Relaxed structures from a DFT study of these cases:
- a Si vacancy with added 2 H near the interface of SiO2 on 4H-SiC(11-20)
- a Si vacancy near the interface of SiO2 on 4H-SiC(11-20)

They can include metastable forms and reference structures, such as a clean host or a free molecule. Learned potentials proposed many of the starting structures, and made any amorphous part.

A periodic cell (C80H6O57Si105), relaxed in r2SCAN:
248
Lattice="10.6618 0 0 0 10.0772 0 0.455 0.5969 26.1351" pbc="T T T"
C 8.101 2.113 0.517
Si 2.803 0.154 0.618
C 2.821 2.076 0.581
C 6.417 9.518 0.611
Si 8.117 0.21 0.709
Si 4.569 5.186 0.715
C 4.55 7.076 0.659
C 10.048 7.22 0.737
Si 6.341 7.622 0.658
Si 1.016 2.63 0.762
Si 6.328 2.723 0.763
C 0.93 4.528 0.772
C 6.334 4.595 0.809
Si 9.919 5.351 0.777
C 1.085 9.511 0.754
Si 1.173 7.667 0.885
Si 9.018 2.727 2.131
Si 5.446 0.147 2.158
Si 0.124 0.169 2.221
Si 3.695 2.666 2.181
C 3.682 4.549 2.235
C 7.268 7.106 2.217
Si 3.717 7.71 2.249
Si 9.044 7.769 2.23
C 3.673 9.614 2.193
C 9.012 9.656 2.225
C 5.459 2.036 2.252
C 0.117 2.053 2.256
C 9.025 4.618 2.261
Si 1.909 5.159 2.283
Si 7.246 5.221 2.301
C 1.98 7.03 2.369
Si 2.799 0.164 3.746
C 2.792 2.056 3.736
C 8.132 2.084 3.714
C 6.355 9.612 3.722
Si 8.126 0.191 3.755
Si 1.01 2.677 3.79
Si 6.349 2.679 3.778
C 1.014 4.558 3.813
C 6.347 4.569 3.807
Si 4.575 5.196 3.778
Si 9.908 5.209 3.799
C 4.609 7.096 3.774
C 9.913 7.111 3.781
Si 1.034 7.716 3.822
Si 6.377 7.729 3.762
C 1.025 9.606 3.762
Si 0.132 0.164 5.308
Si 5.463 0.162 5.283
C 0.127 2.054 5.322
C 5.462 2.055 5.311
Si 3.683 2.679 5.289
Si 9.015 2.688 5.286
C 3.685 4.569 5.313
C 9.016 4.575 5.322
Si 1.911 5.198 5.336
Si 7.24 5.203 5.33
C 1.919 7.094 5.348
C 7.251 7.1 5.309
Si 3.697 7.72 5.309
Si 9.022 7.729 5.316
C 3.687 9.608 5.291
C 9.012 9.62 5.298
Si 2.797 0.162 6.837
Si 8.127 0.166 6.84
C 2.794 2.057 6.831
C 8.125 2.06 6.83
C 4.582 7.096 6.844
Si 6.357 7.722 6.844
C 6.35 9.61 6.831
Si 1.016 2.681 6.861
Si 6.348 2.681 6.851
C 1.02 4.57 6.87
C 6.351 4.57 6.86
Si 4.575 5.2 6.851
Si 9.907 5.203 6.852
C 9.912 7.1 6.856
Si 1.026 7.722 6.871
C 1.018 9.611 6.851
C 5.456 2.056 8.39
C 10.79 2.06 8.407
Si 3.679 2.68 8.374
Si 9.013 2.682 8.377
C 3.682 4.569 8.386
C 9.021 4.571 8.378
Si 1.91 5.202 8.406
Si 7.244 5.201 8.391
C 1.914 7.099 8.406
C 7.247 7.098 8.384
Si 3.691 7.719 8.38
Si 9.023 7.721 8.393
C 3.682 9.608 8.379
C 9.014 9.607 8.383
Si 5.458 10.239 8.377
Si 10.79 10.243 8.395
C 8.116 2.042 9.908
C 2.791 2.054 9.908
Si 6.343 2.681 9.932
C 6.344 4.57 9.919
Si 4.581 5.196 9.919
Si 9.914 5.2 9.912
C 4.586 7.091 9.905
C 9.92 7.096 9.937
Si 1.029 7.725 9.944
Si 6.36 7.721 9.918
C 1.011 9.617 9.94
C 6.34 9.609 9.922
Si 2.791 10.239 9.922
Si 8.117 10.231 9.917
Si 1.016 2.686 9.955
C 1.03 4.574 9.954
Si 3.679 2.677 11.439
Si 8.996 2.672 11.437
C 8.958 4.531 11.354
Si 3.706 7.71 11.439
C 5.454 2.069 11.485
C 10.779 2.082 11.521
C 3.714 4.56 11.462
Si 1.952 5.207 11.482
Si 7.228 5.2 11.453
C 1.927 7.1 11.475
C 7.268 7.099 11.453
Si 9.034 7.709 11.475
C 3.679 9.599 11.461
C 9.005 9.619 11.473
Si 5.445 10.255 11.463
Si 10.782 10.254 11.484
H 9.432 4.893 12.261
C 2.756 2.022 12.925
C 4.653 7.043 12.914
C 8.097 2.072 12.986
Si 6.342 2.704 13.045
C 6.386 4.586 13.03
Si 4.609 5.162 13.015
Si 1.092 7.71 13.046
Si 6.386 7.756 12.968
C 0.984 9.616 13.03
C 6.309 9.645 12.998
Si 2.774 10.224 13
Si 8.085 10.251 13.008
Si 1.049 2.727 13.071
C 1.24 4.597 13.088
C 9.925 7.274 13.089
H 0.233 5.002 13.162
Si 9.016 2.818 14.386
Si 3.867 7.692 14.414
Si 3.587 2.598 14.454
Si 7.29 5.352 14.507
C 7.245 7.208 14.532
C 3.729 9.533 14.493
C 8.969 9.619 14.516
Si 10.691 10.243 14.536
C 5.377 2.049 14.578
C 10.735 2.069 14.587
C 3.767 4.499 14.617
C 9.014 4.7 14.551
Si 2.058 5.326 14.634
C 2.096 7.215 14.556
Si 8.995 7.749 14.607
Si 5.454 10.236 14.594
H 8.473 10.026 15.406
H 2.89 2.086 15.648
O 0.985 5.098 15.83
O 4.744 7.277 15.764
O 3.067 9.499 15.818
O 8.457 2.47 15.915
O 5.513 2.699 15.889
O 6.439 5.048 15.878
Si 10.047 5.398 15.909
O 9.716 7.007 15.92
O 0.572 9.489 15.879
O 6.184 9.489 15.866
O 0.344 2.469 15.991
Si 5.019 4.287 16.009
Si 6.275 7.841 16.002
Si 1.794 8.425 15.976
Si 9.688 2.885 16.925
O 9.644 4.497 17.223
O 4.366 4.605 17.44
O 1.674 7.618 17.358
O 6.926 7.499 17.451
O 9.636 2.113 18.311
Si 7.166 8.135 18.934
Si 4.561 4.261 18.998
Si 1.746 7.789 18.959
O 8.616 8.873 18.975
O 3.331 8.008 19.228
O 5.865 9.079 19.169
O 4.045 2.776 19.282
O 6.126 4.331 19.373
O 0.648 8.918 19.36
O 3.671 10.406 19.641
O 1.403 6.469 19.842
Si 9.31 2.128 19.891
O 3.733 5.279 19.913
Si 4.41 9.018 19.87
Si 9.848 9.216 19.995
Si 3.303 1.741 20.245
O 1.719 2.027 20.233
O 7.759 2.444 20.166
O 7.198 7.09 20.16
O 9.711 0.678 20.428
O 10.165 3.219 20.716
Si 6.879 3.695 20.659
Si 2.461 5.698 20.808
Si 0.982 2.988 21.304
O 7.752 4.862 21.337
O 1.726 4.413 21.434
O 9.732 8.42 21.388
O 4.609 8.643 21.428
Si 7.185 6.345 21.597
O 3.715 1.787 21.804
O 5.808 3.249 21.762
O 3.026 6.61 22.027
O 5.666 6.346 22.174
Si 4.42 7.359 22.393
Si 5.001 2.206 22.67
O 8.125 6.997 22.738
O 1 2.29 22.778
Si 8.995 8.354 22.817
O 5.899 0.918 22.981
O 7.993 9.575 23.13
Si 7.19 0.658 23.919
O 8.076 2.022 23.925
O 4.421 7.882 23.917
O 4.539 2.894 24.044
O 10.041 3.769 24.046
O 10.14 8.278 23.965
Si 0.856 3.123 24.157
O 2.224 4.008 24.335
O 7.59 4.557 24.43
Si 8.643 3.3 24.742
Si 3.637 3.661 25.122
Si 3.964 8.345 25.382
Si 10.305 8.976 25.405
O 6.475 10.468 25.378
O 4.313 5.092 25.529
Si 7.766 5.792 25.499
O 7.446 7.415 25.461
O 0.972 9.95 25.526
O 3.872 9.985 25.48
O 9.151 10.111 25.524
O 0.758 2.443 25.631
H 6.013 2.878 25.736
O 9.376 5.649 25.675
O 2.474 7.738 25.703
H 1.913 5.522 26.037

A periodic cell (C80H6O57Si105), relaxed in r2SCAN:
248
Lattice="10.6618 0 0 0 10.0772 0 0.455 0.5969 26.1351" pbc="T T T"
C 8.108 2.117 0.516
Si 2.809 0.159 0.614
C 2.831 2.082 0.579
C 6.423 9.523 0.609
Si 8.124 0.215 0.706
Si 4.576 5.192 0.713
C 4.556 7.082 0.655
C 10.054 7.225 0.734
Si 6.348 7.628 0.656
C 1.09 9.517 0.748
Si 1.026 2.638 0.764
Si 6.335 2.728 0.762
C 0.938 4.534 0.771
C 6.342 4.6 0.807
Si 9.925 5.356 0.776
Si 1.179 7.673 0.881
Si 9.026 2.733 2.129
Si 0.13 0.176 2.217
Si 5.453 0.154 2.156
Si 3.703 2.672 2.179
C 3.69 4.556 2.233
C 7.274 7.112 2.215
Si 3.724 7.717 2.245
Si 9.051 7.775 2.227
C 3.679 9.621 2.189
C 9.018 9.663 2.222
C 5.467 2.042 2.252
C 0.125 2.06 2.257
C 9.032 4.624 2.26
Si 1.917 5.167 2.28
Si 7.254 5.228 2.3
C 1.987 7.037 2.365
Si 2.805 0.171 3.742
C 2.799 2.064 3.734
C 8.139 2.092 3.714
C 6.361 9.62 3.719
Si 8.132 0.199 3.752
Si 1.017 2.684 3.789
Si 6.356 2.686 3.777
C 1.022 4.566 3.811
C 6.355 4.576 3.807
Si 4.583 5.203 3.776
Si 9.916 5.217 3.797
C 4.616 7.103 3.77
C 9.92 7.119 3.777
Si 1.04 7.724 3.817
Si 6.384 7.736 3.759
C 1.032 9.613 3.758
Si 0.138 0.172 5.303
Si 5.469 0.171 5.281
C 0.133 2.063 5.32
C 5.469 2.064 5.311
Si 3.69 2.687 5.287
Si 9.022 2.697 5.286
C 3.694 4.577 5.311
C 9.024 4.584 5.322
Si 1.919 5.207 5.331
Si 7.248 5.212 5.331
C 1.927 7.103 5.342
C 7.258 7.109 5.306
Si 3.704 7.728 5.304
Si 9.029 7.738 5.311
C 3.693 9.617 5.287
C 9.018 9.629 5.294
Si 2.803 0.172 6.832
Si 8.132 0.175 6.836
C 2.8 2.066 6.829
C 8.131 2.07 6.832
Si 4.585 5.21 6.85
C 4.589 7.105 6.839
C 9.919 7.11 6.848
Si 6.364 7.731 6.842
C 1.025 9.62 6.845
C 6.355 9.62 6.829
Si 1.022 2.69 6.858
Si 6.354 2.691 6.853
C 1.029 4.578 6.863
C 6.359 4.58 6.864
Si 9.919 5.215 6.851
Si 1.034 7.732 6.864
C 5.462 2.068 8.392
C 10.792 2.069 8.402
Si 3.684 2.689 8.373
Si 9.017 2.695 8.384
C 3.695 4.578 8.385
C 9.029 4.582 8.378
Si 1.92 5.212 8.396
Si 7.255 5.213 8.397
C 1.922 7.108 8.397
C 7.254 7.107 8.381
Si 3.698 7.73 8.374
Si 9.03 7.729 8.386
C 3.687 9.618 8.373
C 9.018 9.618 8.375
Si 5.464 10.249 8.376
Si 10.794 10.252 8.387
C 2.789 2.062 9.902
C 8.117 2.054 9.913
Si 1.014 2.693 9.949
Si 6.348 2.691 9.94
C 1.036 4.58 9.933
C 6.363 4.58 9.936
Si 4.585 5.213 9.922
Si 9.928 5.215 9.934
C 4.593 7.103 9.9
C 9.924 7.108 9.924
Si 1.032 7.735 9.931
Si 6.369 7.729 9.918
C 1.015 9.625 9.93
C 6.345 9.618 9.918
Si 2.793 10.246 9.915
Si 8.123 10.245 9.912
C 8.957 4.504 11.314
Si 3.666 2.686 11.435
Si 3.704 7.717 11.432
C 9.004 9.634 11.45
C 5.444 2.072 11.483
C 10.776 2.077 11.508
Si 9.006 2.68 11.473
C 3.706 4.568 11.456
Si 1.917 5.225 11.463
Si 7.262 5.22 11.493
C 1.928 7.113 11.462
C 7.28 7.112 11.452
Si 9.05 7.753 11.458
C 3.678 9.607 11.455
Si 5.443 10.255 11.458
Si 10.784 10.261 11.474
C 2.74 2.035 12.916
H 10.01 6.147 12.924
C 4.644 7.043 12.907
C 8.077 2.042 13.005
Si 6.327 2.695 13.043
C 1.279 4.551 13.045
C 6.367 4.578 13.037
Si 4.59 5.166 13.011
C 9.959 7.226 13.017
Si 6.381 7.744 12.964
Si 1.083 7.77 13.018
C 1.006 9.639 13.015
C 6.299 9.633 12.994
Si 2.768 10.239 12.992
Si 8.079 10.227 12.99
Si 0.996 2.723 13.063
H 9.333 4.831 13.59
Si 3.56 2.605 14.442
Si 3.854 7.689 14.408
Si 8.942 2.698 14.483
Si 7.242 5.304 14.54
C 2.072 7.219 14.542
C 7.251 7.165 14.516
Si 9.011 7.714 14.549
C 3.717 9.532 14.489
C 8.977 9.569 14.48
Si 10.692 10.222 14.519
C 5.349 2.049 14.573
C 10.706 2.041 14.596
C 3.723 4.507 14.598
C 8.943 4.554 14.567
Si 1.986 5.345 14.612
Si 5.445 10.23 14.589
H 8.488 9.969 15.376
H 2.862 2.097 15.638
O 4.747 7.279 15.75
O 0.94 5.052 15.813
O 3.05 9.493 15.811
O 6.194 9.477 15.847
O 5.478 2.707 15.884
O 6.385 5.046 15.908
Si 9.995 5.301 15.91
O 9.693 6.915 15.858
O 0.55 9.468 15.873
O 8.458 2.275 16.014
O 0.343 2.428 15.998
Si 4.96 4.287 16.016
Si 6.286 7.829 15.986
Si 1.778 8.415 15.97
Si 9.694 2.789 16.964
O 9.6 4.411 17.227
O 4.303 4.596 17.446
O 6.93 7.497 17.443
O 1.658 7.61 17.356
O 9.727 2.058 18.369
Si 7.155 8.136 18.928
Si 4.535 4.255 19.001
Si 1.73 7.784 18.957
O 8.604 8.877 18.981
O 3.316 7.999 19.225
O 5.847 9.076 19.152
O 4.036 2.764 19.286
O 6.105 4.33 19.353
O 0.633 8.916 19.362
O 3.649 10.397 19.642
O 1.388 6.465 19.843
Si 9.317 2.105 19.928
O 3.716 5.266 19.928
Si 4.397 9.011 19.862
Si 9.834 9.203 20.009
O 7.761 2.452 20.127
O 1.71 2.029 20.248
O 7.18 7.096 20.159
Si 3.293 1.733 20.252
O 9.681 0.652 20.489
Si 6.873 3.695 20.633
O 10.15 3.198 20.77
Si 2.443 5.698 20.817
Si 0.98 2.983 21.329
O 7.74 4.863 21.316
O 9.724 8.381 21.388
O 4.606 8.637 21.419
O 1.706 4.418 21.45
Si 7.17 6.343 21.591
O 5.811 3.237 21.74
O 3.717 1.777 21.808
O 3.011 6.617 22.03
O 5.651 6.337 22.167
Si 4.412 7.357 22.389
Si 5.006 2.205 22.663
O 8.104 6.99 22.742
O 1.019 2.279 22.798
Si 8.988 8.34 22.819
O 5.907 0.919 22.98
O 7.996 9.572 23.128
Si 7.198 0.659 23.916
O 8.084 2.023 23.922
O 4.423 7.886 23.912
O 4.548 2.904 24.034
O 10.05 3.77 24.047
O 10.136 8.271 23.965
Si 0.865 3.124 24.167
O 2.231 4.013 24.34
O 7.598 4.56 24.428
Si 8.65 3.301 24.739
Si 3.648 3.666 25.119
Si 3.97 8.35 25.378
Si 10.308 8.978 25.4
O 6.481 10.471 25.376
O 4.323 5.097 25.527
Si 7.773 5.795 25.497
O 7.454 7.42 25.46
O 0.975 9.953 25.52
O 3.878 9.99 25.476
O 9.156 10.114 25.52
O 0.763 2.447 25.639
H 6.019 2.882 25.735
O 9.383 5.653 25.673
O 2.48 7.743 25.7
H 1.92 5.527 26.036

A periodic cell (C80H6O57Si105), relaxed in r2SCAN:
248
Lattice="10.6618 0 0 0 10.0772 0 0.455 0.5969 26.1351" pbc="T T T"
C 8.095 2.119 0.516
Si 2.797 0.162 0.617
C 2.815 2.084 0.582
C 6.411 9.524 0.61
Si 8.111 0.217 0.707
Si 4.563 5.194 0.715
C 4.544 7.083 0.657
C 10.042 7.227 0.736
Si 6.335 7.629 0.657
Si 1.011 2.639 0.764
Si 6.322 2.729 0.762
C 0.924 4.536 0.774
C 6.328 4.601 0.808
Si 9.912 5.358 0.777
C 1.079 9.519 0.753
Si 1.168 7.675 0.884
Si 9.011 2.734 2.13
Si 0.117 0.177 2.221
Si 5.44 0.155 2.156
Si 3.688 2.674 2.181
C 3.675 4.557 2.235
C 7.261 7.112 2.216
Si 3.71 7.718 2.247
Si 9.038 7.776 2.228
C 3.666 9.622 2.192
C 9.006 9.663 2.223
C 5.453 2.043 2.252
C 0.11 2.061 2.257
C 9.018 4.625 2.26
Si 1.902 5.167 2.284
Si 7.239 5.228 2.301
C 1.974 7.038 2.368
Si 2.792 0.172 3.745
C 2.785 2.064 3.737
C 8.124 2.092 3.714
C 6.348 9.62 3.72
Si 8.119 0.199 3.753
Si 1.003 2.685 3.791
Si 6.341 2.686 3.777
C 1.007 4.566 3.815
C 6.339 4.577 3.806
Si 4.567 5.204 3.778
Si 9.9 5.217 3.799
C 4.602 7.104 3.773
C 9.906 7.119 3.778
Si 1.027 7.724 3.82
Si 6.37 7.736 3.76
C 1.019 9.614 3.762
Si 0.124 0.172 5.307
Si 5.455 0.171 5.281
C 0.119 2.063 5.324
C 5.453 2.064 5.31
Si 3.675 2.687 5.29
Si 9.007 2.697 5.286
C 3.676 4.577 5.315
C 9.007 4.584 5.321
Si 1.902 5.207 5.338
Si 7.231 5.212 5.329
C 1.912 7.103 5.347
C 7.243 7.108 5.306
Si 3.69 7.728 5.307
Si 9.015 7.738 5.312
C 3.679 9.617 5.29
C 9.005 9.629 5.295
Si 2.79 0.172 6.836
Si 8.12 0.175 6.837
C 2.785 2.066 6.834
C 8.117 2.069 6.83
C 4.575 7.105 6.842
C 9.905 7.109 6.849
Si 6.35 7.731 6.841
C 6.343 9.619 6.829
Si 1.007 2.69 6.864
Si 6.338 2.689 6.851
C 1.01 4.579 6.874
C 6.34 4.579 6.86
Si 4.566 5.21 6.852
Si 9.896 5.213 6.853
Si 1.019 7.731 6.869
C 1.012 9.62 6.85
C 5.446 2.065 8.39
C 10.78 2.071 8.411
Si 3.67 2.688 8.377
Si 9.001 2.692 8.379
C 3.671 4.578 8.39
C 9.007 4.581 8.379
Si 1.9 5.213 8.409
Si 7.23 5.212 8.389
C 1.909 7.108 8.403
C 7.241 7.106 8.378
Si 3.686 7.73 8.377
Si 9.017 7.73 8.385
C 3.676 9.618 8.378
C 9.008 9.617 8.376
Si 5.452 10.248 8.376
Si 10.783 10.253 8.394
C 2.782 2.065 9.913
C 8.103 2.05 9.905
Si 6.332 2.688 9.934
C 6.328 4.578 9.924
Si 4.561 5.213 9.922
Si 9.898 5.212 9.912
C 4.582 7.102 9.902
C 9.916 7.106 9.921
Si 1.023 7.736 9.937
Si 6.36 7.729 9.916
C 1.008 9.627 9.938
C 6.337 9.617 9.918
Si 2.787 10.247 9.923
Si 8.114 10.244 9.912
Si 1.006 2.695 9.962
C 1.014 4.583 9.959
Si 3.664 2.685 11.447
Si 8.982 2.666 11.441
C 8.953 4.523 11.354
Si 7.229 5.208 11.447
C 7.278 7.107 11.442
Si 3.705 7.717 11.437
C 5.443 2.073 11.488
C 10.769 2.089 11.524
C 3.687 4.569 11.485
Si 1.894 5.233 11.495
C 1.924 7.116 11.472
Si 9.048 7.749 11.458
C 3.677 9.608 11.462
C 9.003 9.634 11.452
Si 5.443 10.256 11.462
Si 10.783 10.264 11.485
H 9.465 4.804 12.27
C 2.752 2.041 12.935
C 4.657 7.046 12.908
C 8.09 2.048 12.992
Si 6.341 2.695 13.046
C 6.39 4.578 13.017
Si 4.612 5.17 13.023
H 9.994 6.155 13.044
C 9.966 7.237 13.015
Si 6.395 7.745 12.959
Si 1.091 7.771 13.031
C 1.013 9.64 13.024
C 6.309 9.635 12.994
Si 2.776 10.24 13.005
Si 8.088 10.233 12.995
Si 1.006 2.711 13.095
C 1.279 4.549 13.133
Si 9.001 2.729 14.432
Si 3.873 7.688 14.412
Si 3.587 2.611 14.46
Si 7.34 5.309 14.474
C 7.281 7.169 14.503
C 3.732 9.531 14.499
C 8.987 9.584 14.49
Si 10.705 10.218 14.534
C 5.372 2.045 14.581
C 10.738 2.023 14.611
C 3.776 4.512 14.618
C 9.06 4.562 14.56
C 2.092 7.218 14.551
Si 9.034 7.73 14.553
Si 5.463 10.226 14.593
Si 2.044 5.343 14.67
H 8.497 9.984 15.385
H 2.879 2.111 15.654
O 4.776 7.263 15.745
O 9.741 6.928 15.846
O 3.072 9.49 15.824
O 6.213 9.464 15.846
O 5.508 2.692 15.897
O 6.491 5.012 15.851
O 1.022 5.067 15.896
Si 10.069 5.316 15.903
O 0.569 9.463 15.884
O 8.458 2.331 15.96
O 0.343 2.437 16.007
Si 5.049 4.289 16.007
Si 6.315 7.815 15.979
Si 1.798 8.413 15.98
Si 9.678 2.823 16.946
O 9.625 4.442 17.226
O 4.411 4.631 17.438
O 6.959 7.478 17.435
O 1.68 7.606 17.362
O 9.654 2.076 18.345
Si 7.184 8.111 18.923
Si 4.579 4.284 18.999
Si 1.747 7.788 18.962
O 8.625 8.868 18.977
O 3.323 8.037 19.232
O 5.877 9.045 19.154
O 3.997 2.826 19.287
O 6.144 4.306 19.375
O 0.647 8.914 19.363
O 3.744 10.438 19.614
O 1.416 6.464 19.843
Si 9.321 2.111 19.921
O 3.778 5.334 19.904
Si 4.427 9.024 19.862
Si 9.85 9.206 20.005
Si 3.31 1.744 20.239
O 1.716 1.975 20.244
O 7.771 2.431 20.198
O 7.217 7.068 20.152
O 9.711 0.661 20.467
O 10.183 3.211 20.729
Si 6.887 3.685 20.674
Si 2.487 5.699 20.799
Si 1.005 2.97 21.303
O 1.78 4.384 21.396
O 7.754 4.854 21.353
O 9.733 8.397 21.39
O 4.611 8.651 21.423
Si 7.189 6.342 21.598
O 3.718 1.782 21.8
O 5.801 3.252 21.767
O 3.03 6.61 22.03
O 5.669 6.356 22.169
Si 4.422 7.367 22.39
Si 4.996 2.204 22.672
O 8.121 6.996 22.745
O 1.014 2.296 22.786
Si 8.994 8.351 22.818
O 5.899 0.919 22.982
O 7.994 9.577 23.126
Si 7.192 0.659 23.917
O 8.074 2.026 23.924
O 4.419 7.891 23.914
O 4.526 2.89 24.045
O 10.037 3.773 24.043
O 10.138 8.281 23.967
Si 0.854 3.131 24.16
O 2.218 4.023 24.339
O 7.586 4.562 24.43
Si 8.639 3.304 24.74
Si 3.631 3.668 25.122
Si 3.96 8.353 25.379
Si 10.3 8.983 25.405
O 6.471 10.47 25.375
O 4.311 5.097 25.528
Si 7.761 5.797 25.498
O 7.441 7.421 25.461
O 0.965 9.958 25.526
O 3.867 9.993 25.479
O 9.145 10.117 25.522
O 0.753 2.452 25.632
H 6.007 2.883 25.735
O 9.371 5.655 25.674
O 2.47 7.746 25.701
H 1.907 5.53 26.039

A periodic cell (C80H6O57Si105, charge -1, net moment 1 μB), relaxed in r2SCAN:
248
Lattice="10.6618 0 0 0 10.0772 0 0.455 0.5969 26.1351" pbc="T T T"
C 8.103 2.114 0.515
Si 2.805 0.155 0.618
C 2.825 2.078 0.579
C 6.419 9.519 0.612
Si 8.12 0.211 0.71
Si 4.571 5.189 0.717
C 4.552 7.078 0.655
C 10.049 7.222 0.733
Si 6.344 7.624 0.66
Si 1.02 2.634 0.767
Si 6.33 2.725 0.765
C 0.933 4.531 0.771
C 6.337 4.597 0.808
Si 9.92 5.352 0.778
C 1.086 9.514 0.75
Si 1.174 7.669 0.885
Si 9.02 2.73 2.135
Si 0.126 0.172 2.222
Si 5.448 0.15 2.161
Si 3.697 2.669 2.184
C 3.684 4.553 2.233
C 7.27 7.108 2.215
Si 3.719 7.713 2.25
Si 9.047 7.771 2.231
C 3.674 9.617 2.189
C 9.014 9.659 2.221
C 5.462 2.038 2.251
C 0.12 2.056 2.256
C 9.027 4.621 2.257
Si 1.911 5.163 2.286
Si 7.249 5.223 2.304
C 1.982 7.033 2.365
Si 2.801 0.167 3.748
C 2.793 2.06 3.733
C 8.133 2.088 3.712
C 6.357 9.616 3.718
Si 8.128 0.195 3.757
Si 1.011 2.681 3.795
Si 6.351 2.682 3.782
C 1.017 4.562 3.811
C 6.349 4.573 3.805
Si 4.577 5.199 3.781
Si 9.909 5.213 3.802
C 4.611 7.099 3.77
C 9.915 7.115 3.776
Si 1.036 7.719 3.823
Si 6.379 7.732 3.765
C 1.027 9.609 3.758
Si 0.132 0.169 5.31
Si 5.465 0.167 5.287
C 0.128 2.059 5.32
C 5.463 2.06 5.309
Si 3.684 2.683 5.293
Si 9.015 2.695 5.293
C 3.687 4.574 5.31
C 9.018 4.581 5.317
Si 1.912 5.202 5.34
Si 7.242 5.207 5.336
C 1.922 7.099 5.343
C 7.253 7.104 5.304
Si 3.699 7.724 5.311
Si 9.024 7.734 5.317
C 3.688 9.613 5.287
C 9.013 9.625 5.293
Si 2.797 0.168 6.839
Si 8.129 0.174 6.843
C 2.794 2.062 6.828
C 8.127 2.067 6.83
C 4.584 7.1 6.838
C 9.914 7.106 6.845
Si 6.36 7.726 6.848
C 1.02 9.616 6.846
C 6.351 9.615 6.827
Si 1.015 2.688 6.867
Si 6.35 2.688 6.857
C 1.021 4.575 6.864
C 6.353 4.576 6.86
Si 4.577 5.204 6.857
Si 9.907 5.208 6.861
Si 1.026 7.727 6.872
C 5.458 2.063 8.388
C 10.789 2.067 8.404
Si 3.68 2.687 8.378
Si 9.011 2.7 8.393
C 3.68 4.575 8.382
C 9.03 4.584 8.375
Si 1.904 5.205 8.411
Si 7.253 5.202 8.404
C 1.916 7.104 8.397
C 7.25 7.102 8.377
Si 3.692 7.724 8.379
Si 9.027 7.725 8.393
C 3.683 9.613 8.373
C 9.014 9.615 8.374
Si 5.46 10.247 8.38
Si 10.789 10.251 8.396
C 2.789 2.059 9.903
C 8.119 2.055 9.918
Si 6.353 2.695 9.938
C 1.028 4.579 9.948
C 6.342 4.58 9.925
Si 4.588 5.2 9.919
C 4.588 7.097 9.896
C 9.921 7.103 9.917
Si 1.024 7.727 9.938
Si 6.366 7.724 9.919
C 1.012 9.622 9.933
C 6.344 9.614 9.913
Si 2.789 10.244 9.92
Si 8.121 10.252 9.917
Si 1.011 2.697 9.96
Si 9.892 5.199 9.976
Si 3.677 2.682 11.436
C 8.974 4.564 11.386
C 7.272 7.105 11.441
Si 3.705 7.712 11.429
C 9.002 9.625 11.447
C 5.451 2.067 11.48
C 10.774 2.088 11.516
Si 9.005 2.751 11.467
C 3.713 4.563 11.453
Si 1.949 5.208 11.474
Si 7.291 5.197 11.465
C 1.934 7.102 11.459
Si 9.048 7.715 11.461
C 3.681 9.602 11.453
Si 5.447 10.253 11.456
Si 10.775 10.266 11.479
C 2.748 2.032 12.918
C 4.649 7.038 12.904
C 8.086 2.048 12.998
Si 6.34 2.695 13.04
C 6.376 4.575 13.033
H 10.872 5.007 13.025
Si 4.607 5.158 13.004
C 9.954 7.302 13.019
Si 1.085 7.737 13.016
Si 6.388 7.737 12.952
C 1.007 9.629 13.015
C 6.306 9.629 12.99
Si 2.773 10.236 12.99
Si 8.087 10.234 12.983
Si 1.027 2.729 13.065
C 1.221 4.601 13.072
H 9.269 4.928 13.563
Si 3.576 2.597 14.441
Si 3.861 7.686 14.4
Si 8.962 2.722 14.457
Si 7.253 5.298 14.533
C 2.086 7.21 14.543
C 7.253 7.162 14.513
Si 9.012 7.708 14.549
C 3.727 9.527 14.483
C 8.976 9.575 14.484
Si 10.693 10.222 14.514
C 5.363 2.041 14.571
C 10.721 2.043 14.587
C 3.745 4.498 14.607
C 8.963 4.583 14.559
Si 2.027 5.325 14.614
Si 5.454 10.226 14.581
H 8.484 9.977 15.378
H 2.882 2.086 15.64
O 0.962 5.062 15.817
O 4.749 7.275 15.751
O 3.057 9.493 15.809
O 6.196 9.473 15.848
O 5.503 2.7 15.883
O 6.401 5.048 15.912
Si 10.015 5.313 15.899
O 9.701 6.927 15.869
O 0.557 9.467 15.871
O 8.47 2.305 15.995
O 0.357 2.428 15.998
Si 4.983 4.279 16.002
Si 6.288 7.824 15.974
Si 1.786 8.415 15.955
Si 9.707 2.805 16.945
O 9.626 4.423 17.226
O 4.322 4.585 17.441
O 6.925 7.498 17.443
O 1.668 7.619 17.353
O 9.718 2.068 18.356
Si 1.735 7.785 18.948
Si 7.157 8.136 18.919
Si 4.546 4.251 18.99
O 8.606 8.878 18.983
O 3.321 7.994 19.236
O 5.853 9.08 19.162
O 4.058 2.757 19.291
O 6.111 4.337 19.365
O 0.64 8.916 19.367
O 3.646 10.393 19.648
O 1.391 6.467 19.838
Si 9.32 2.11 19.911
O 3.715 5.255 19.921
Si 4.4 9.01 19.864
Si 9.839 9.207 20.004
O 7.764 2.452 20.136
O 1.719 2.039 20.244
O 7.184 7.097 20.156
Si 3.3 1.734 20.25
O 9.689 0.659 20.477
Si 6.878 3.696 20.639
O 10.153 3.201 20.76
Si 2.447 5.698 20.806
Si 0.981 2.988 21.323
O 7.745 4.865 21.322
O 1.705 4.424 21.45
O 9.728 8.392 21.388
O 4.609 8.64 21.424
Si 7.174 6.346 21.587
O 5.818 3.238 21.749
O 3.72 1.779 21.808
O 3.017 6.614 22.022
O 5.655 6.34 22.167
Si 4.414 7.358 22.389
Si 5.007 2.206 22.667
O 8.108 6.995 22.737
O 1.017 2.284 22.793
Si 8.989 8.345 22.816
O 5.905 0.919 22.983
O 7.994 9.575 23.126
Si 7.197 0.658 23.92
O 8.082 2.023 23.922
O 4.417 7.881 23.913
O 4.543 2.903 24.035
O 10.046 3.767 24.045
O 10.134 8.274 23.965
Si 0.862 3.124 24.165
O 2.229 4.012 24.337
O 7.596 4.559 24.428
Si 8.647 3.3 24.745
Si 3.643 3.663 25.123
Si 3.966 8.347 25.381
Si 10.303 8.976 25.405
O 6.478 10.468 25.376
O 4.319 5.094 25.527
Si 7.769 5.792 25.5
O 7.449 7.417 25.46
O 0.969 9.953 25.521
O 3.873 9.986 25.476
O 9.149 10.112 25.519
O 0.761 2.446 25.636
H 6.017 2.884 25.734
O 9.38 5.651 25.671
O 2.474 7.741 25.699
H 1.916 5.525 26.037
